Relaxed structures: Cmcm Pd3S(001) on P63/m PrBr3(10-10)

7 cells of Pd3S(001) on 4 of PrBr3(10-10), with [130] along [1-213]; the film is strained by +4.4% and −2.3% in the plane and −2.5% along its normal. The learned potential PET-MAD placed the film on the substrate, for up to three pairs of terminations. DFT then relaxed up to 6 Å on each side of the interface, with the rest of the substrate held and the rest of the film rigid, and the same atoms of each slab alone.

The interface (72 Br, 84 Pd, 24 Pr and 28 S atoms), relaxed in r2SCAN+rVV10:
208
Lattice="4.4416 7.9343 0 -13.3248 7.9343 0 0 0 44.8" pbc="T T F"
Br -7.769 4.936 6.595
Br -3.328 4.936 6.595
Br 1.114 4.936 6.595
Br -7.769 12.871 6.595
Br -12.209 9.755 8.088
Br -7.768 9.755 8.088
Br -3.326 9.755 8.088
Br 1.115 9.755 8.088
Pr -5.546 3.993 8.4
Pr -1.104 3.993 8.4
Pr -9.987 11.927 8.4
Pr -5.546 11.927 8.4
Br -9.991 7.062 8.718
Br -5.549 7.062 8.718
Br -1.107 7.062 8.718
Br 3.334 7.062 8.718
Br -7.77 4.796 10.38
Br -3.329 4.796 10.38
Br 1.113 4.797 10.38
Br -7.77 12.731 10.38
Pr -12.215 7.913 10.681
Pr -7.773 7.913 10.681
Pr -3.332 7.913 10.681
Pr 1.11 7.913 10.681
Br -1.112 2.075 10.92
Br -9.995 10.009 10.92
Br -5.553 10.009 10.92
Br -1.112 10.009 10.92
Br -9.994 6.673 12.415
Br -5.552 6.673 12.415
Br -1.11 6.673 12.415
Br 3.331 6.673 12.415
Br -12.214 9.195 13.597
Br -7.773 9.195 13.597
Br -3.331 9.195 13.597
Br 1.11 9.195 13.597
Br -7.773 5.832 15.054
Br -3.331 5.832 15.054
Br 1.11 5.832 15.054
Br -7.773 13.767 15.054
Pr -9.994 7.934 15.296
Pr -5.552 7.934 15.296
Pr -1.11 7.934 15.296
Pr 3.331 7.934 15.296
Br -1.11 3.126 15.645
Br -9.994 11.06 15.645
Br -5.552 11.06 15.645
Br -1.11 11.06 15.645
Br -12.214 8.776 17.238
Br -7.773 8.776 17.238
Br -3.331 8.776 17.238
Br 1.11 8.776 17.238
Pr -3.331 3.967 17.587
Pr 1.11 3.967 17.587
Pr -7.773 11.902 17.587
Pr -3.331 11.902 17.587
Br -9.994 6.069 17.829
Br -5.552 6.069 17.829
Br -1.11 6.069 17.829
Br 3.331 6.069 17.829
Br -1.11 2.706 19.286
Br -9.994 10.641 19.286
Br -5.552 10.641 19.286
Br -1.11 10.641 19.286
Br -7.773 5.228 20.468
Br -3.331 5.228 20.468
Br 1.11 5.228 20.468
Br -7.773 13.162 20.468
Br -12.207 9.856 21.945
Br -7.713 9.858 22.032
Pr -5.577 3.983 22.106
Br -3.332 9.803 22.072
Br 1.039 9.785 22.057
Pr -5.546 11.95 22.15
Pr -1.13 3.969 22.21
Pr -9.977 11.948 22.191
Br -9.954 7.141 22.408
Br -5.58 7.122 22.453
Br 3.293 7.119 22.537
Br -1.126 7.065 22.554
Br -3.457 4.679 24.05
Br -7.808 4.732 24.059
Br -7.73 12.75 24.113
Br 1.193 4.785 24.166
Pr -12.175 8.012 24.369
Pr -3.449 7.764 24.513
Pr -7.801 7.912 24.466
Pr 1.048 7.852 24.655
Br -1.116 2.132 24.843
Br -9.948 10.069 24.856
Br -1.177 9.841 25.179
Br -5.474 9.973 25.181
Br -5.716 6.335 25.943
Br -1.305 6.298 25.939
Br -10.022 6.611 25.962
Br 3.549 6.836 26.131
Pd 0.379 10.089 27.246
Pd 0.376 0.888 27.324
Pd -4.075 11.203 27.295
Pd -8.458 7.899 27.408
Pd -8.53 12.525 27.444
Pd 0.549 5.84 27.495
Pd -3.894 6.957 27.456
S -11.57 10.104 28.648
S -2.669 3.286 28.668
S -7.13 4.401 28.7
Pd -0.268 3.401 28.834
S -7.089 9.024 28.805
Pd -6.42 11.247 28.829
Pd 2.446 4.411 28.95
Pd -4.701 4.535 28.857
Pd 2.483 8.998 28.913
Pd -1.927 10.143 28.899
Pd -9.171 10.204 28.862
S -7.063 13.488 28.899
Pd -9.15 5.637 28.999
Pd -6.42 6.667 29.045
Pd -10.868 7.84 28.958
S -2.571 7.925 28.996
Pd -0.229 7.932 29.037
Pd -4.727 9.041 28.977
Pd -1.97 5.518 29.099
S 1.871 6.752 29.082
Pd -9.122 14.702 29.19
Pd 0.472 1.226 30.404
Pd -8.42 7.989 30.434
Pd 0.484 10.261 30.393
Pd -3.968 11.331 30.394
Pd 0.477 5.638 30.514
Pd -3.967 6.811 30.486
Pd -8.386 12.403 30.464
Pd -1.558 2.373 31.937
Pd -7.705 5.705 31.899
Pd -10.442 9.169 31.925
Pd -1.55 11.442 31.931
Pd -7.695 14.785 31.918
Pd 1.189 3.431 32.006
Pd -3.265 4.566 31.951
S -0.902 4.612 32.028
S -5.334 5.758 32.005
Pd 2.928 5.774 31.988
S -9.751 6.906 31.996
Pd -1.532 6.915 31.995
Pd -5.99 8.04 31.957
Pd 1.197 7.994 31.957
S 3.596 8.056 31.987
Pd -3.246 9.123 31.985
S -0.848 9.187 31.978
Pd -7.687 10.232 32.026
S -5.305 10.304 31.98
S -9.768 11.413 32.008
Pd -5.967 12.576 31.967
Pd 0.516 1.176 33.518
Pd 0.516 5.71 33.518
Pd -3.926 6.843 33.518
Pd -8.367 7.977 33.518
Pd 0.516 10.243 33.518
Pd -3.926 11.377 33.518
Pd -8.367 12.511 33.518
S -2.549 3.371 35.039
S -6.991 4.505 35.039
S 1.892 6.771 35.039
S -2.549 7.905 35.039
S -6.991 9.038 35.039
S -11.432 10.172 35.039
S -6.991 13.572 35.039
Pd -0.183 3.421 35.057
Pd -4.625 4.555 35.057
Pd -1.899 5.621 35.05
Pd -9.066 5.688 35.057
Pd -6.341 6.754 35.05
Pd -10.782 7.888 35.05
Pd -0.183 7.955 35.057
Pd 2.542 9.021 35.05
Pd -4.625 9.089 35.057
Pd -9.066 10.222 35.057
Pd -1.899 10.155 35.05
Pd -6.341 11.288 35.05
Pd -10.782 12.421 35.05
Pd -9.066 14.756 35.057
Pd 0.545 1.196 36.596
Pd -3.896 2.329 36.596
Pd 0.545 5.73 36.596
Pd -3.897 6.863 36.596
Pd -8.338 7.997 36.596
Pd -3.897 11.397 36.596
Pd -8.338 12.531 36.596
Pd -1.421 2.475 37.984
Pd 1.305 3.533 38.001
Pd -5.862 3.608 37.984
Pd -3.137 4.667 38.001
Pd -7.578 5.8 38.001
Pd 3.021 5.875 37.984
Pd -1.421 7.009 37.984
Pd -5.862 8.142 37.984
Pd 1.305 8.067 38.001
Pd -3.137 9.2 38.001
Pd -10.304 9.276 37.984
Pd -7.578 10.334 38.001
Pd -5.862 12.676 37.984
Pd -7.578 14.868 38.001
S -0.802 4.703 38.215
S -5.243 5.837 38.215
S -9.685 6.97 38.215
S 3.64 8.104 38.215
S -0.802 9.237 38.215
S -5.243 10.37 38.215
S -9.685 11.504 38.215

The strained slab of Cmcm Pd3S(001) alone (84 Pd and 28 S atoms), relaxed in r2SCAN+rVV10:
112
Lattice="4.4416 7.9343 0 -13.3248 7.9343 0 0 0 24" pbc="T T F"
Pd 0.332 1.048 6.622
Pd 0.332 5.583 6.622
Pd -4.11 6.716 6.622
Pd -8.552 7.85 6.622
Pd 0.331 10.117 6.622
Pd -4.109 11.25 6.622
Pd -8.552 12.385 6.622
S -2.692 3.326 7.915
S -7.133 4.46 7.916
S 1.75 6.727 7.916
S -2.692 7.86 7.915
S -7.134 8.994 7.915
S -11.575 10.127 7.915
S -7.133 13.527 7.915
Pd -0.345 3.348 8.062
Pd 2.43 4.412 8.079
Pd -4.787 4.481 8.064
Pd -2.012 5.546 8.077
Pd -9.228 5.615 8.063
Pd -6.453 6.679 8.078
Pd -10.895 7.812 8.079
Pd -0.345 7.882 8.064
Pd 2.43 8.946 8.077
Pd -4.787 9.015 8.064
Pd -9.229 10.149 8.063
Pd -2.012 10.079 8.079
Pd -6.453 11.213 8.076
Pd -9.229 14.682 8.066
Pd 0.441 1.14 9.558
Pd 0.441 5.673 9.558
Pd -4 6.806 9.557
Pd -8.441 7.94 9.557
Pd 0.442 10.207 9.558
Pd -4 11.341 9.558
Pd -8.441 12.473 9.558
Pd -1.582 2.361 11.075
Pd 1.149 3.43 11.08
Pd -3.293 4.563 11.08
S -0.913 4.618 11.107
Pd -7.735 5.697 11.08
S -5.354 5.752 11.107
Pd 2.86 5.762 11.074
S -9.796 6.886 11.107
Pd -1.582 6.895 11.075
Pd -6.023 8.028 11.074
Pd 1.148 7.963 11.08
S 3.529 8.019 11.107
Pd -3.293 9.097 11.08
Pd -10.465 9.162 11.074
S -0.913 9.152 11.107
Pd -7.735 10.23 11.08
S -5.354 10.286 11.107
S -9.796 11.419 11.107
Pd -1.582 11.429 11.074
Pd -6.023 12.563 11.075
Pd -7.735 14.764 11.079
Pd 0.468 1.159 12.631
Pd 0.468 5.693 12.631
Pd -3.973 6.827 12.631
Pd -8.415 7.96 12.631
Pd 0.468 10.227 12.631
Pd -3.973 11.361 12.631
Pd -8.415 12.494 12.631
S -2.597 3.354 14.152
Pd -0.231 3.405 14.17
S -7.038 4.488 14.152
Pd -4.672 4.538 14.17
Pd 2.495 4.471 14.163
Pd -1.947 5.604 14.163
Pd -9.114 5.672 14.17
Pd -6.388 6.738 14.163
S 1.845 6.755 14.152
Pd -10.83 7.871 14.163
S -2.597 7.888 14.152
Pd -0.231 7.939 14.17
S -7.038 9.022 14.152
Pd 2.495 9.005 14.163
Pd -4.672 9.072 14.17
Pd -1.947 10.138 14.163
S -11.48 10.155 14.152
Pd -9.114 10.206 14.17
Pd -6.388 11.272 14.163
S -7.038 13.556 14.152
Pd -9.114 14.739 14.17
Pd 0.498 1.179 15.709
Pd 0.498 5.713 15.709
Pd -3.944 6.847 15.709
Pd -8.386 7.98 15.709
Pd 0.498 10.247 15.709
Pd -3.944 11.381 15.709
Pd -8.386 12.514 15.709
Pd -1.468 2.458 17.097
Pd 1.258 3.517 17.114
Pd -5.91 3.592 17.097
Pd -3.184 4.65 17.114
Pd -7.626 5.784 17.114
Pd 2.973 5.859 17.097
Pd -1.468 6.992 17.097
Pd -5.91 8.126 17.097
Pd 1.258 8.05 17.114
Pd -3.184 9.184 17.114
Pd -10.351 9.259 17.097
Pd -7.626 10.317 17.114
Pd -5.91 12.659 17.097
Pd -7.626 14.851 17.114
S -0.849 4.686 17.328
S -5.291 5.82 17.328
S -9.732 6.954 17.328
S 3.592 8.087 17.328
S -0.849 9.22 17.328
S -5.291 10.354 17.328
S -9.732 11.487 17.328

The interface (72 Br, 84 Pd, 24 Pr and 28 S atoms), relaxed in r2SCAN+rVV10:
208
Lattice="4.4416 7.9343 0 -13.3248 7.9343 0 0 0 46.08" pbc="T T F"
Br -7.769 4.936 6.906
Br -3.328 4.936 6.906
Br 1.114 4.936 6.906
Br -7.769 12.871 6.906
Br -12.209 9.755 8.398
Br -7.768 9.755 8.398
Br -3.326 9.755 8.398
Br 1.115 9.755 8.398
Pr -5.546 3.993 8.71
Pr -1.104 3.993 8.71
Pr -9.987 11.927 8.71
Pr -5.546 11.927 8.71
Br -9.991 7.062 9.029
Br -5.549 7.062 9.029
Br -1.107 7.062 9.029
Br 3.334 7.062 9.029
Br -7.77 4.796 10.691
Br -3.329 4.796 10.691
Br 1.113 4.797 10.691
Br -7.77 12.731 10.691
Pr -12.215 7.913 10.992
Pr -7.773 7.913 10.992
Pr -3.332 7.913 10.992
Pr 1.11 7.913 10.992
Br -1.112 2.075 11.23
Br -9.995 10.009 11.23
Br -5.553 10.009 11.23
Br -1.112 10.009 11.23
Br -9.994 6.673 12.725
Br -5.552 6.673 12.725
Br -1.11 6.673 12.725
Br 3.331 6.673 12.725
Br -12.214 9.195 13.907
Br -7.773 9.195 13.907
Br -3.331 9.195 13.907
Br 1.11 9.195 13.907
Br -7.773 5.832 15.364
Br -3.331 5.832 15.364
Br 1.11 5.832 15.364
Br -7.773 13.767 15.364
Pr -9.994 7.934 15.607
Pr -5.552 7.934 15.607
Pr -1.11 7.934 15.607
Pr 3.331 7.934 15.607
Br -1.11 3.126 15.955
Br -9.994 11.06 15.955
Br -5.552 11.06 15.955
Br -1.11 11.06 15.955
Br -12.214 8.776 17.548
Br -7.773 8.776 17.548
Br -3.331 8.776 17.548
Br 1.11 8.776 17.548
Pr -3.331 3.967 17.897
Pr 1.11 3.967 17.897
Pr -7.773 11.902 17.897
Pr -3.331 11.902 17.897
Br -9.994 6.069 18.139
Br -5.552 6.069 18.139
Br -1.11 6.069 18.139
Br 3.331 6.069 18.139
Br -1.11 2.706 19.596
Br -9.994 10.641 19.596
Br -5.552 10.641 19.596
Br -1.11 10.641 19.596
Br -7.773 5.228 20.779
Br -3.331 5.228 20.779
Br 1.11 5.228 20.779
Br -7.773 13.162 20.779
Br -12.256 9.831 22.244
Br -7.754 9.848 22.206
Br -3.285 9.828 22.308
Br 1.089 9.814 22.351
Pr -5.544 3.995 22.485
Pr -1.146 3.987 22.512
Pr -10 11.937 22.483
Pr -5.521 11.931 22.476
Br -9.983 7.144 22.669
Br -5.502 7.144 22.736
Br -1.108 7.1 22.829
Br 3.276 7.109 22.757
Br -7.736 4.848 24.395
Br -3.402 4.803 24.42
Br 1.078 4.773 24.418
Br -7.716 12.764 24.366
Pr -12.219 7.928 24.627
Pr -7.747 7.987 24.592
Pr -3.32 7.952 24.797
Pr 1.086 7.854 24.878
Br -9.985 10.085 25.049
Br -5.543 10.095 25.107
Br -1.119 2.047 25.213
Br -1.096 9.985 25.285
Br 3.4 6.587 26.246
Br -9.923 6.864 26.226
Br -1.214 6.537 26.358
Br -5.593 6.861 26.358
S -3.34 8.907 28.349
S 1.152 3.214 28.42
S 1.126 7.844 28.448
S -7.761 10.02 28.417
S -3.298 4.312 28.464
S -7.757 5.402 28.585
Pd -2.603 2.098 28.712
Pd -0.922 4.406 28.722
Pd -11.501 8.887 28.742
Pd -5.423 10.068 28.749
Pd -9.829 11.221 28.737
S -7.723 14.57 28.727
Pd 1.778 5.447 28.831
Pd -5.39 5.488 28.802
Pd -2.663 6.559 28.836
Pd -7.111 7.698 28.808
Pd 3.489 7.798 28.833
Pd -0.982 8.93 28.798
Pd -2.651 11.1 28.769
Pd -7.114 12.249 28.8
Pd -9.825 6.653 28.956
Pd -0.167 2.214 30.125
Pd -4.606 3.291 30.144
Pd -4.629 7.877 30.128
Pd -0.175 6.729 30.161
Pd -9.054 9.048 30.154
Pd -4.634 12.31 30.204
Pd -9.084 13.488 30.242
Pd 0.539 4.487 31.626
Pd -6.601 4.555 31.649
Pd -3.882 5.624 31.587
Pd -8.319 6.758 31.61
Pd -2.188 7.954 31.631
Pd -6.633 9.074 31.637
S -1.485 1.158 31.706
Pd -2.173 3.425 31.652
S -1.498 5.692 31.736
S -5.918 6.823 31.727
Pd 2.254 6.832 31.684
Pd -12.769 7.903 31.657
S -10.359 7.958 31.729
Pd 0.556 9.027 31.677
Pd -3.882 10.139 31.706
Pd -11.081 10.217 31.655
S -1.498 10.216 31.734
Pd -8.332 11.283 31.712
Pd -6.605 13.624 31.686
S -5.967 11.325 31.785
S -10.424 12.464 31.785
Pd -0.109 2.231 33.242
Pd -4.551 3.364 33.242
Pd -0.109 6.765 33.242
Pd -4.551 7.898 33.242
Pd -8.992 9.032 33.242
Pd -4.551 12.432 33.242
Pd -8.992 13.566 33.242
Pd -2.524 2.144 34.763
S 1.27 3.295 34.773
S -3.171 4.428 34.773
Pd -0.808 4.476 34.766
Pd 1.918 5.544 34.763
S -7.613 5.562 34.773
Pd -5.25 5.609 34.766
Pd -9.692 6.743 34.766
Pd -2.524 6.678 34.763
Pd -6.965 7.811 34.763
S 1.27 7.829 34.773
Pd 3.633 7.876 34.766
Pd -11.407 8.945 34.763
S -3.171 8.962 34.773
Pd -0.808 9.009 34.766
S -7.613 10.095 34.773
Pd -5.25 10.143 34.766
Pd -2.524 11.212 34.763
Pd -9.692 11.277 34.766
Pd -6.965 12.345 34.763
S -7.613 14.629 34.773
Pd -0.107 2.23 36.306
Pd -4.549 3.363 36.306
Pd -0.107 6.764 36.306
Pd -4.549 7.897 36.306
Pd -8.99 9.03 36.306
Pd -4.549 12.431 36.306
Pd -8.99 13.564 36.306
Pd -2.083 3.492 37.787
Pd -6.525 4.626 37.787
Pd 0.644 4.554 37.781
Pd -3.797 5.688 37.781
Pd -8.239 6.821 37.781
Pd 2.358 6.893 37.787
Pd -12.681 7.955 37.781
Pd -2.083 8.026 37.787
Pd 0.644 9.088 37.781
Pd -6.525 9.16 37.787
Pd -3.797 10.222 37.781
Pd -10.966 10.293 37.787
Pd -8.239 11.355 37.781
Pd -6.525 13.694 37.787
S -1.473 1.183 37.95
S -1.473 5.717 37.95
S -5.915 6.851 37.95
S -10.356 7.984 37.95
S -1.473 10.251 37.95
S -5.915 11.385 37.95
S -10.356 12.518 37.95
Pd 0.014 2.317 39.203
Pd -4.427 3.45 39.203
Pd 0.014 6.851 39.203
Pd -4.427 7.984 39.203
Pd -8.869 9.118 39.203
Pd -4.427 12.518 39.203
Pd -8.869 13.652 39.203

The strained slab of Cmcm Pd3S(001) alone (84 Pd and 28 S atoms), relaxed in r2SCAN+rVV10:
112
Lattice="4.4416 7.9343 0 -13.3248 7.9343 0 0 0 24" pbc="T T F"
S 1.117 3.204 6.612
S -3.324 4.337 6.612
S -7.765 5.471 6.612
S 1.118 7.739 6.612
S -3.324 8.872 6.612
S -7.766 10.005 6.612
S -7.765 14.539 6.612
Pd -2.669 2.037 6.925
Pd -0.98 4.363 6.933
Pd 1.771 5.436 6.926
Pd -5.422 5.496 6.931
Pd -9.863 6.63 6.928
Pd -2.67 6.57 6.925
Pd -7.11 7.704 6.925
Pd 3.462 7.763 6.925
Pd -11.552 8.837 6.925
Pd -0.98 8.898 6.925
Pd -5.421 10.031 6.928
Pd -2.669 11.104 6.926
Pd -9.863 11.164 6.931
Pd -7.112 12.237 6.927
Pd -0.203 2.162 8.289
Pd -4.645 3.296 8.289
Pd -0.204 6.7 8.29
Pd -4.645 7.832 8.29
Pd -9.086 8.964 8.29
Pd -4.645 12.366 8.29
Pd -9.087 13.5 8.29
Pd -2.211 3.395 9.785
Pd -6.653 4.529 9.785
Pd 0.524 4.465 9.782
Pd -3.917 5.599 9.783
Pd -8.359 6.732 9.784
Pd 2.229 6.796 9.786
Pd -12.8 7.866 9.786
Pd -2.212 7.929 9.786
Pd 0.525 9 9.785
Pd -6.653 9.063 9.786
Pd -3.917 10.133 9.784
Pd -11.095 10.196 9.785
Pd -8.359 11.266 9.782
Pd -6.654 13.596 9.785
S -1.53 1.122 9.866
S -1.53 5.657 9.866
S -5.971 6.79 9.866
S -10.413 7.923 9.866
S -1.53 10.19 9.866
S -5.971 11.324 9.866
S -10.413 12.458 9.866
Pd -0.148 2.206 11.369
Pd -4.59 3.339 11.369
Pd -0.148 6.74 11.369
Pd -4.59 7.873 11.369
Pd -9.031 9.007 11.369
Pd -4.59 12.407 11.369
Pd -9.031 13.541 11.369
Pd -2.563 2.119 12.89
S 1.231 3.27 12.9
S -3.21 4.403 12.9
Pd -0.847 4.451 12.892
S -7.652 5.537 12.9
Pd 1.879 5.519 12.89
Pd -5.289 5.584 12.892
Pd -9.73 6.718 12.892
Pd -2.563 6.653 12.89
Pd -7.004 7.786 12.89
S 1.231 7.804 12.9
Pd 3.594 7.851 12.892
Pd -11.446 8.92 12.89
S -3.21 8.937 12.9
Pd -0.847 8.985 12.892
S -7.652 10.071 12.9
Pd -5.289 10.118 12.892
Pd -2.563 11.187 12.89
Pd -9.73 11.252 12.892
Pd -7.004 12.32 12.89
S -7.652 14.605 12.9
Pd -0.146 2.205 14.433
Pd -4.588 3.338 14.433
Pd -0.146 6.739 14.433
Pd -4.588 7.872 14.433
Pd -9.029 9.005 14.433
Pd -4.588 12.406 14.433
Pd -9.029 13.539 14.433
Pd -2.122 3.467 15.914
Pd 0.605 4.529 15.908
Pd -6.564 4.601 15.914
Pd -3.836 5.663 15.908
Pd -8.278 6.796 15.908
Pd 2.32 6.868 15.914
Pd -12.72 7.93 15.908
Pd -2.122 8.001 15.914
Pd -6.564 9.135 15.914
Pd 0.605 9.063 15.908
Pd -3.836 10.197 15.908
Pd -11.005 10.268 15.914
Pd -8.278 11.33 15.908
Pd -6.564 13.669 15.914
S -1.512 1.159 16.076
S -1.512 5.693 16.076
S -5.954 6.826 16.076
S -10.395 7.959 16.076
S -1.512 10.226 16.076
S -5.954 11.36 16.076
S -10.395 12.493 16.076
Pd -0.025 2.292 17.33
Pd -4.466 3.426 17.33
Pd -0.025 6.826 17.33
Pd -4.466 7.96 17.33
Pd -8.908 9.093 17.33
Pd -4.466 12.493 17.33
Pd -8.908 13.627 17.33
